Relaxed structures from a DFT study of the reaction SiCl2(g) + H* → SiHCl2* (insertion in a surface bond) at a surface Si atom on H-covered Si0.5Ge0.5(001)-2×1, strained to the lattice of Si (−2.0%)

They can include metastable forms and reference structures, such as a clean host or a free molecule. Learned potentials proposed many of the starting structures, and made any amorphous part.

A slab (Cl2Ge55H48Si58), relaxed in r2SCAN+rVV10 with the first 64 atoms held:
163
Lattice="15.3748 0 0 0 15.3748 0 0 0 25" pbc="T T F"
H 1.922 0.803 6.033
H 5.766 0.766 6
H 9.609 0.803 6.033
H 13.453 0.766 6
H 1.922 3.04 6.033
H 9.609 3.04 6.033
H 5.766 3.078 6
H 13.453 3.078 6
H 1.922 4.647 6.033
H 5.766 4.647 6.033
H 9.609 4.61 6
H 13.453 4.61 6
H 1.922 6.884 6.033
H 5.766 6.884 6.033
H 9.609 6.921 6
H 13.453 6.921 6
H 1.922 8.453 6
H 5.766 8.453 6
H 9.609 8.453 6
H 13.453 8.491 6.033
H 13.453 10.728 6.033
H 1.922 10.765 6
H 5.766 10.765 6
H 9.609 10.765 6
H 1.922 12.335 6.033
H 5.766 12.335 6.033
H 9.609 12.297 6
H 13.453 12.335 6.033
H 1.922 14.571 6.033
H 5.766 14.571 6.033
H 9.609 14.609 6
H 13.453 14.571 6.033
Si 1.922 1.922 7.018
Ge 5.766 1.922 7.018
Si 9.609 1.922 7.018
Ge 13.453 1.922 7.018
Si 1.922 5.766 7.018
Si 5.766 5.766 7.018
Ge 9.609 5.766 7.018
Ge 13.453 5.766 7.018
Ge 1.922 9.609 7.018
Ge 5.766 9.609 7.018
Ge 9.609 9.609 7.018
Si 13.453 9.609 7.018
Si 1.922 13.453 7.018
Si 5.766 13.453 7.018
Ge 9.609 13.453 7.018
Si 13.453 13.453 7.018
Si 0 1.922 8.424
Ge 3.844 1.922 8.424
Si 7.687 1.922 8.424
Ge 11.531 1.922 8.424
Ge 0 5.766 8.424
Si 3.844 5.766 8.424
Ge 7.687 5.766 8.424
Ge 11.531 5.766 8.424
Ge 0 9.609 8.424
Si 3.844 9.609 8.424
Si 7.687 9.609 8.424
Si 11.531 9.609 8.424
Ge 0 13.453 8.424
Ge 3.844 13.453 8.424
Si 7.687 13.453 8.424
Si 11.531 13.453 8.424
Si 7.679 0.003 9.787
Si 15.347 0.027 9.807
Ge 7.653 3.818 9.838
Si 11.577 3.842 9.828
Ge 15.323 3.814 9.841
Si 3.867 3.869 9.792
Si 0 7.69 9.815
Ge 3.846 7.69 9.817
Ge 7.678 7.713 9.847
Ge 11.547 7.719 9.841
Ge 3.855 11.499 9.838
Si 7.689 11.529 9.782
Si 11.541 11.531 9.777
Si 15.363 11.529 9.818
Ge 3.844 0.001 9.87
Ge 11.558 15.344 9.857
Si 1.896 7.712 11.144
Si 1.891 11.508 11.144
Si 9.613 11.534 11.101
Si 1.871 0.022 11.155
Ge 1.953 3.823 11.161
Ge 9.639 3.814 11.173
Si 9.613 7.725 11.185
Si 9.571 15.362 11.15
Ge 5.804 0 11.31
Ge 5.72 3.847 11.319
Si 13.423 3.816 11.289
Ge 5.754 7.695 11.34
Ge 13.5 7.716 11.288
Ge 5.812 11.522 11.296
Ge 13.448 11.54 11.258
Si 13.493 15.367 11.274
Si 1.931 1.896 12.519
Si 9.594 1.876 12.513
Ge 1.92 5.8 12.521
Ge 9.623 5.792 12.539
Si 1.908 9.611 12.48
Si 9.607 9.645 12.476
Ge 1.902 13.448 12.486
Si 9.588 13.436 12.452
Si 13.451 1.896 12.656
Ge 13.496 5.748 12.727
Si 13.493 9.631 12.717
Si 13.493 13.473 12.687
Ge 5.708 1.923 12.813
Ge 5.746 5.766 12.823
Ge 5.771 9.618 12.825
Ge 5.78 13.444 12.8
Ge 11.456 13.454 13.938
Ge 0.055 1.941 13.984
Ge 11.467 1.906 13.98
Si 0.104 5.786 14.044
Si 0.103 9.611 13.977
Si 3.679 9.601 14.019
Si 7.854 9.631 14.034
Ge 11.465 9.595 13.978
Si 0.066 13.419 14.005
Si 3.712 13.445 14.036
Si 7.848 13.426 14.022
Si 3.669 1.909 14.078
Ge 7.791 1.862 14.09
Ge 7.794 5.831 14.144
Ge 11.488 5.794 14.089
Ge 3.713 5.793 14.156
Si 0.638 11.514 15.233
Ge 8.544 3.832 15.286
Si 10.965 3.822 15.278
Si 0.602 3.866 15.266
Si 0.658 7.72 15.252
Si 10.86 7.727 15.309
Si 3.061 7.757 15.32
Si 8.468 7.78 15.334
Ge 3.079 11.524 15.285
Si 8.422 11.535 15.269
Ge 10.855 11.536 15.284
Ge 0.626 15.341 15.291
Ge 3.113 15.346 15.327
Si 8.426 15.294 15.309
Ge 10.854 15.352 15.303
Ge 3.022 3.808 15.365
H 0.003 3.836 16.632
H 0.069 7.759 16.623
H 0.064 11.492 16.61
H 11.496 3.755 16.67
H 3.573 7.837 16.718
H 7.933 7.847 16.722
H 11.434 7.797 16.684
H 3.633 11.505 16.716
H 7.859 11.54 16.651
H 11.461 11.566 16.694
H 7.882 15.244 16.693
H 11.47 15.32 16.709
H 0.031 15.358 16.706
H 3.487 3.769 16.816
H 3.654 15.328 16.76
H 8.136 3.816 16.879
Cl 5.854 2.176 17.344
Cl 5.85 5.474 17.323
Si 6.916 3.83 18.151

A slab (Cl2Ge55H48Si58), relaxed in r2SCAN+rVV10 with the first 64 atoms held:
163
Lattice="15.3748 0 0 0 15.3748 0 0 0 25" pbc="T T F"
H 1.922 0.803 6.033
H 5.766 0.766 6
H 9.609 0.803 6.033
H 13.453 0.766 6
H 1.922 3.04 6.033
H 9.609 3.04 6.033
H 5.766 3.078 6
H 13.453 3.078 6
H 1.922 4.647 6.033
H 5.766 4.647 6.033
H 9.609 4.61 6
H 13.453 4.61 6
H 1.922 6.884 6.033
H 5.766 6.884 6.033
H 9.609 6.921 6
H 13.453 6.921 6
H 1.922 8.453 6
H 5.766 8.453 6
H 9.609 8.453 6
H 13.453 8.491 6.033
H 13.453 10.728 6.033
H 1.922 10.765 6
H 5.766 10.765 6
H 9.609 10.765 6
H 1.922 12.335 6.033
H 5.766 12.335 6.033
H 9.609 12.297 6
H 13.453 12.335 6.033
H 1.922 14.571 6.033
H 5.766 14.571 6.033
H 9.609 14.609 6
H 13.453 14.571 6.033
Si 1.922 1.922 7.018
Ge 5.766 1.922 7.018
Si 9.609 1.922 7.018
Ge 13.453 1.922 7.018
Si 1.922 5.766 7.018
Si 5.766 5.766 7.018
Ge 9.609 5.766 7.018
Ge 13.453 5.766 7.018
Ge 1.922 9.609 7.018
Ge 5.766 9.609 7.018
Ge 9.609 9.609 7.018
Si 13.453 9.609 7.018
Si 1.922 13.453 7.018
Si 5.766 13.453 7.018
Ge 9.609 13.453 7.018
Si 13.453 13.453 7.018
Si 0 1.922 8.424
Ge 3.844 1.922 8.424
Si 7.687 1.922 8.424
Ge 11.531 1.922 8.424
Ge 0 5.766 8.424
Si 3.844 5.766 8.424
Ge 7.687 5.766 8.424
Ge 11.531 5.766 8.424
Ge 0 9.609 8.424
Si 3.844 9.609 8.424
Si 7.687 9.609 8.424
Si 11.531 9.609 8.424
Ge 0 13.453 8.424
Ge 3.844 13.453 8.424
Si 7.687 13.453 8.424
Si 11.531 13.453 8.424
Si 7.683 0.003 9.787
Si 15.344 0.029 9.812
Ge 7.656 3.816 9.837
Si 11.578 3.84 9.83
Ge 15.319 3.813 9.843
Si 3.866 3.868 9.791
Ge 3.842 7.691 9.813
Ge 7.681 7.714 9.843
Ge 11.553 7.719 9.84
Si 15.371 7.689 9.816
Ge 3.853 11.499 9.837
Si 7.689 11.528 9.78
Si 11.543 11.53 9.775
Si 15.362 11.529 9.819
Ge 3.842 0.001 9.87
Ge 11.559 15.346 9.861
Si 1.893 7.714 11.143
Si 1.89 11.51 11.143
Si 9.616 11.531 11.097
Si 1.87 0.023 11.158
Ge 1.951 3.821 11.159
Ge 9.64 3.805 11.176
Si 9.618 7.729 11.177
Si 9.572 15.366 11.156
Si 13.492 -0.001 11.288
Ge 5.721 3.84 11.312
Si 13.421 3.813 11.299
Ge 5.753 7.704 11.326
Ge 13.5 7.71 11.298
Ge 5.81 11.522 11.29
Ge 13.448 11.54 11.261
Ge 5.805 15.373 11.305
Si 9.594 13.432 12.443
Si 1.93 1.898 12.523
Si 9.591 1.875 12.532
Ge 1.912 5.799 12.516
Ge 9.638 5.794 12.521
Si 1.906 9.613 12.48
Si 9.606 9.644 12.476
Ge 1.903 13.449 12.488
Si 13.444 1.903 12.683
Ge 13.493 5.741 12.745
Si 13.49 9.629 12.723
Si 13.491 13.473 12.691
Ge 5.715 1.916 12.81
Ge 5.747 5.772 12.792
Ge 5.77 9.62 12.818
Ge 5.78 13.442 12.792
Ge 11.454 13.458 13.94
Ge 0.063 1.948 14.002
Ge 11.454 1.909 14.015
Si 0.104 9.612 13.98
Si 3.681 9.606 14.014
Si 7.849 9.633 14.031
Ge 11.46 9.593 13.983
Si 0.067 13.421 14.007
Si 3.716 13.446 14.033
Si 7.851 13.422 14
Si 3.678 1.905 14.071
Ge 7.783 1.852 14.111
Si 0.112 5.781 14.058
Ge 3.72 5.801 14.129
Ge 7.796 5.833 14.095
Ge 11.477 5.783 14.102
Si 0.641 11.515 15.235
Ge 8.498 3.849 15.29
Si 10.925 3.828 15.313
Si 0.639 3.868 15.288
Si 0.666 7.722 15.254
Si 10.846 7.724 15.311
Si 3.068 7.757 15.308
Si 8.453 7.768 15.315
Ge 3.082 11.527 15.284
Si 8.417 11.538 15.261
Ge 10.85 11.538 15.283
Ge 0.633 15.34 15.296
Ge 3.12 15.346 15.327
Si 8.414 15.268 15.315
Ge 10.841 15.341 15.323
Ge 3.069 3.816 15.359
H 0.086 7.761 16.629
H 0.069 11.493 16.613
H 7.848 11.55 16.64
H 0.05 3.841 16.658
H 11.464 3.782 16.7
H 3.593 7.822 16.704
H 7.894 7.803 16.698
H 11.409 7.795 16.691
H 3.638 11.504 16.714
H 11.452 11.566 16.695
H 7.845 15.15 16.679
H 11.463 15.29 16.723
H 0.042 15.353 16.713
H 3.604 3.797 16.793
H 7.935 3.987 16.824
H 3.666 15.331 16.759
Cl 5.991 1.975 17.486
Cl 9.162 1.921 18.376
Si 7.481 3.214 18.356

A slab (Cl2Ge55H48Si58), relaxed in r2SCAN+rVV10 with the first 64 atoms held:
163
Lattice="15.3748 0 0 0 15.3748 0 0 0 25" pbc="T T F"
H 1.922 0.803 6.033
H 5.766 0.766 6
H 9.609 0.803 6.033
H 13.453 0.766 6
H 1.922 3.04 6.033
H 9.609 3.04 6.033
H 5.766 3.078 6
H 13.453 3.078 6
H 1.922 4.647 6.033
H 5.766 4.647 6.033
H 9.609 4.61 6
H 13.453 4.61 6
H 1.922 6.884 6.033
H 5.766 6.884 6.033
H 9.609 6.921 6
H 13.453 6.921 6
H 1.922 8.453 6
H 5.766 8.453 6
H 9.609 8.453 6
H 13.453 8.491 6.033
H 13.453 10.728 6.033
H 1.922 10.765 6
H 5.766 10.765 6
H 9.609 10.765 6
H 1.922 12.335 6.033
H 5.766 12.335 6.033
H 9.609 12.297 6
H 13.453 12.335 6.033
H 1.922 14.571 6.033
H 5.766 14.571 6.033
H 9.609 14.609 6
H 13.453 14.571 6.033
Si 1.922 1.922 7.018
Ge 5.766 1.922 7.018
Si 9.609 1.922 7.018
Ge 13.453 1.922 7.018
Si 1.922 5.766 7.018
Si 5.766 5.766 7.018
Ge 9.609 5.766 7.018
Ge 13.453 5.766 7.018
Ge 1.922 9.609 7.018
Ge 5.766 9.609 7.018
Ge 9.609 9.609 7.018
Si 13.453 9.609 7.018
Si 1.922 13.453 7.018
Si 5.766 13.453 7.018
Ge 9.609 13.453 7.018
Si 13.453 13.453 7.018
Si 0 1.922 8.424
Ge 3.844 1.922 8.424
Si 7.687 1.922 8.424
Ge 11.531 1.922 8.424
Ge 0 5.766 8.424
Si 3.844 5.766 8.424
Ge 7.687 5.766 8.424
Ge 11.531 5.766 8.424
Ge 0 9.609 8.424
Si 3.844 9.609 8.424
Si 7.687 9.609 8.424
Si 11.531 9.609 8.424
Ge 0 13.453 8.424
Ge 3.844 13.453 8.424
Si 7.687 13.453 8.424
Si 11.531 13.453 8.424
Si 7.683 0.002 9.784
Si 15.345 0.029 9.809
Ge 7.651 3.819 9.837
Si 11.578 3.842 9.824
Ge 15.322 3.813 9.838
Si 3.867 3.869 9.79
Si 0 7.689 9.817
Ge 3.846 7.691 9.82
Ge 7.679 7.715 9.848
Ge 11.546 7.719 9.844
Ge 3.855 11.499 9.839
Si 7.685 11.527 9.784
Si 11.536 11.531 9.776
Si 15.365 11.53 9.817
Ge 3.845 0 9.87
Ge 11.562 15.344 9.857
Si 1.896 7.714 11.149
Si 1.892 11.506 11.145
Si 9.609 11.534 11.105
Si 9.575 15.362 11.147
Si 1.871 0.02 11.153
Ge 1.952 3.824 11.155
Ge 9.64 3.814 11.167
Si 9.611 7.726 11.191
Ge 13.447 11.548 11.249
Si 13.494 0.001 11.282
Si 13.423 3.806 11.284
Ge 5.717 3.851 11.317
Ge 5.758 7.7 11.343
Ge 13.499 7.705 11.293
Ge 5.808 11.516 11.302
Ge 5.808 15.37 11.306
Si 1.928 1.898 12.512
Si 9.6 1.876 12.503
Ge 1.92 5.796 12.52
Ge 9.622 5.79 12.538
Si 1.912 9.613 12.487
Si 9.599 9.646 12.486
Ge 1.902 13.448 12.485
Si 9.588 13.439 12.451
Si 13.449 1.904 12.674
Ge 13.495 5.725 12.728
Si 13.495 9.638 12.698
Si 13.493 13.478 12.685
Ge 5.725 1.92 12.8
Ge 5.748 5.773 12.823
Ge 5.756 9.616 12.841
Ge 5.78 13.44 12.8
Ge 11.457 13.463 13.936
Ge 0.065 1.948 13.996
Si 3.68 1.906 14.05
Ge 11.455 1.919 13.992
Si 0.104 5.768 14.043
Si 0.092 9.618 13.965
Si 3.667 9.599 14.048
Ge 11.477 9.608 13.965
Si 0.065 13.422 14.003
Si 3.712 13.44 14.035
Si 7.849 13.428 14.022
Ge 7.809 1.891 14.071
Ge 7.797 5.765 14.147
Ge 11.487 5.755 14.087
Si 7.839 9.653 14.057
Ge 3.713 5.809 14.154
Si 0.618 7.718 15.228
Si 8.533 7.749 15.22
Si 0.627 11.515 15.231
Si 10.904 3.815 15.309
Si 0.642 3.864 15.288
Si 10.913 7.718 15.276
Si 3.008 7.752 15.328
Ge 3.066 11.531 15.297
Ge 10.871 11.542 15.28
Si 8.442 11.552 15.287
Ge 0.634 15.342 15.291
Si 8.411 15.311 15.29
Ge 3.122 15.351 15.314
Ge 10.841 15.356 15.303
Ge 3.073 3.805 15.356
Ge 8.481 3.807 15.406
H 0.026 7.757 16.599
H 0.044 11.493 16.604
H 0.047 3.835 16.655
H 11.506 3.756 16.673
H 3.434 7.808 16.748
H 8.122 7.793 16.739
H 11.419 7.796 16.678
H 3.6 11.534 16.733
H 7.908 11.587 16.675
H 11.483 11.566 16.688
H 7.85 15.283 16.672
H 11.453 15.319 16.711
H 0.047 15.357 16.71
H 3.678 15.352 16.744
H 3.622 3.747 16.787
H 7.937 3.763 16.837
Cl 5.819 9.41 17.237
Cl 5.849 6.126 17.294
Si 6.905 7.793 18.08
